Relaxed crystal structures

YBi17In6O36 (P1), relaxed in r2SCANh:
{"group": "P1", "cell": {"a": 10.294, "b": 10.247, "c": 10.717, "alpha": 89.91, "beta": 89.95, "gamma": 119.89}, "sites": [["Y", "1a", 0.7089, 0.5995, 0.536], ["Bi", "1a", 0.2751, 0.3963, 0.4609], ["Bi", "1a", 0.4204, 0.1359, 0.5372], ["Bi", "1a", 0.5934, 0.8753, 0.4649], ["Bi", "1a", 0.8745, 0.2999, 0.5355], ["Bi", "1a", 0.1271, 0.7168, 0.4658], ["Bi", "1a", 0.3868, 0.9299, 0.8709], ["Bi", "1a", 0.9447, 0.7398, 0.7935], ["Bi", "1a", 0.0736, 0.4618, 0.865], ["Bi", "1a", 0.2488, 0.2048, 0.7965], ["Bi", "1a", 0.5436, 0.6112, 0.8709], ["Bi", "1a", 0.7932, 0.0449, 0.7935], ["Bi", "1a", 0.0435, 0.248, 0.2007], ["Bi", "1a", 0.6169, 0.0805, 0.1313], ["Bi", "1a", 0.7348, 0.7797, 0.2055], ["Bi", "1a", 0.9357, 0.5449, 0.1289], ["Bi", "1a", 0.2066, 0.9489, 0.2037], ["Bi", "1a", 0.4522, 0.3852, 0.134], ["In", "1a", -0.0022, -0.005, 0.0002], ["In", "1a", -0.0035, -0.0066, 0.5017], ["In", "1a", 0.6702, 0.3437, 0.3341], ["In", "1a", 0.6685, 0.3402, 0.8322], ["In", "1a", 0.342, 0.6674, 0.6656], ["In", "1a", 0.3333, 0.6659, 0.1688], ["O", "1a", 0.3643, 0.8339, 0.5279], ["O", "1a", 0.6458, 0.1717, 0.4691], ["O", "1a", 0.1682, 0.5131, 0.5375], ["O", "1a", 0.845, 0.4927, 0.4613], ["O", "1a", 0.5165, 0.6575, 0.5504], ["O", "1a", 0.5215, 0.3649, 0.4691], ["O", "1a", 0.0589, 0.1948, 0.3905], ["O", "1a", 0.9381, 0.7931, 0.6058], ["O", "1a", 0.7898, 0.8163, 0.3999], ["O", "1a", 0.1964, 0.1489, 0.6069], ["O", "1a", 0.137, 0.9347, 0.3923], ["O", "1a", 0.8475, 0.0449, 0.6052], ["O", "1a", 0.0233, 0.1705, 0.8688], ["O", "1a", 0.3206, 0.4959, 0.7929], ["O", "1a", 0.827, 0.8539, 0.8671], ["O", "1a", 0.5103, 0.834, 0.7881], ["O", "1a", 0.1477, 0.978, 0.8676], ["O", "1a", 0.1792, 0.6837, 0.785], ["O", "1a", 0.7123, 0.5436, 0.7327], ["O", "1a", 0.6046, 0.1371, 0.9428], ["O", "1a", 0.471, 0.1856, 0.7261], ["O", "1a", 0.8739, 0.4796, 0.9389], ["O", "1a", 0.8244, 0.2991, 0.7246], ["O", "1a", 0.5303, 0.4002, 0.9448], ["O", "1a", 0.67, 0.5168, 0.222], ["O", "1a", 0.9867, 0.8226, 0.1219], ["O", "1a", 0.4986, 0.183, 0.2116], ["O", "1a", 0.1694, 0.1474, 0.1286], ["O", "1a", 0.8169, 0.3156, 0.2049], ["O", "1a", 0.8561, 0.0231, 0.1365], ["O", "1a", 0.3937, 0.8694, 0.0625], ["O", "1a", 0.2797, 0.4615, 0.2721], ["O", "1a", 0.1311, 0.5323, 0.0583], ["O", "1a", 0.5362, 0.7995, 0.2764], ["O", "1a", 0.474, 0.6044, 0.0637], ["O", "1a", 0.1806, 0.7147, 0.2742]]}

Bi3InO6 (P-1), no spin, relaxed in r2SCANh:
{"group": "P-1", "cell": {"a": 6.954, "b": 9.446, "c": 10.247, "alpha": 88.17, "beta": 87.44, "gamma": 82.14}, "sites": [["Bi", "2i", 0.0375, 0.0821, 0.3257], ["Bi", "2i", 0.0997, 0.6073, 0.855], ["Bi", "2i", 0.233, 0.5474, 0.4781], ["Bi", "2i", 0.2519, 0.0682, 0.9932], ["Bi", "2i", 0.4119, 0.1536, 0.582], ["Bi", "2i", 0.4411, 0.6545, 0.1085], ["In", "2i", 0.0026, 0.7422, 0.2411], ["In", "2i", 0.4678, 0.2436, 0.2402], ["O", "2i", 0.0278, 0.434, 0.622], ["O", "2i", 0.1125, 0.9376, 0.1779], ["O", "2i", 0.1213, 0.6445, 0.0567], ["O", "2i", 0.1257, 0.1041, 0.6076], ["O", "2i", 0.1702, 0.2362, 0.1669], ["O", "2i", 0.211, 0.7871, 0.759], ["O", "2i", 0.2823, 0.2339, 0.8295], ["O", "2i", 0.3012, 0.6711, 0.2992], ["O", "2i", 0.3609, 0.3502, 0.4149], ["O", "2i", 0.4433, 0.0683, 0.3837], ["O", "2i", 0.4509, 0.5677, 0.8645], ["O", "2i", 0.4865, 0.8923, 0.9255]]}
